Relaxed surfaces of Pt3Sc2Mg2 (I4/mmm)

Miller indices refer to the conventional cell with roughly a = 3.2 Å, c = 23.0 Å. A slab's termination, or an adsorbate's site, needn't be the most stable one. Unless it was free, the lattice is the bulk crystal's, which may come from another functional.

A (001) slab with CO added as an adsorbate (CMg8OPt12Sc8), relaxed in r2SCAN with the first 16 atoms held:
30
Lattice="6.6908 0 0 0 6.6908 0 0 0 23.9791" pbc="T T F"
Mg 0 0 6.186
Mg 3.345 0 6.186
Mg 0 3.345 6.186
Mg 3.345 3.345 6.186
Pt 1.673 1.673 7.619
Pt 5.018 1.673 7.619
Pt 1.673 5.018 7.619
Pt 5.018 5.018 7.619
Sc 0 0 9.14
Sc 3.345 0 9.14
Sc 0 3.345 9.14
Sc 3.345 3.345 9.14
Pt 1.673 1.673 10.74
Pt 5.018 1.673 10.74
Pt 1.673 5.018 10.74
Pt 5.018 5.018 10.74
Sc 3.387 0.001 12.358
Sc 6.649 0.001 12.358
Sc 3.358 3.356 12.375
Sc 6.678 3.356 12.375
Pt 1.673 1.654 13.763
Pt 1.673 5.068 13.77
Pt 5.018 1.767 13.888
Pt 5.018 4.988 14.008
Mg 0.082 3.385 15.424
Mg 3.264 3.385 15.424
Mg 0.033 6.688 15.398
Mg 3.312 6.688 15.398
C 1.673 1.521 15.826
O 1.673 2.687 16.521

A (001) slab with CO added as an adsorbate (CMg8OPt12Sc8), relaxed in r2SCAN with the first 16 atoms held:
30
Lattice="6.6908 0 0 0 6.6908 0 0 0 23.9791" pbc="T T F"
Mg 0 0 6.186
Mg 3.345 0 6.186
Mg 0 3.345 6.186
Mg 3.345 3.345 6.186
Pt 1.673 1.673 7.619
Pt 5.018 1.673 7.619
Pt 1.673 5.018 7.619
Pt 5.018 5.018 7.619
Sc 0 0 9.14
Sc 3.345 0 9.14
Sc 0 3.345 9.14
Sc 3.345 3.345 9.14
Pt 1.673 1.673 10.74
Pt 5.018 1.673 10.74
Pt 1.673 5.018 10.74
Pt 5.018 5.018 10.74
Sc 3.345 3.345 12.348
Sc 0 0 12.352
Sc 3.345 0 12.355
Sc 0 3.345 12.355
Pt 1.669 1.669 13.86
Pt 5.022 1.669 13.86
Pt 1.669 5.022 13.86
Pt 5.022 5.022 13.86
Mg 0 0 15.346
Mg 3.345 0 15.312
Mg 0 3.345 15.312
Mg 3.345 3.345 15.306
C 0 6.685 17.553
O 0 6.681 18.693
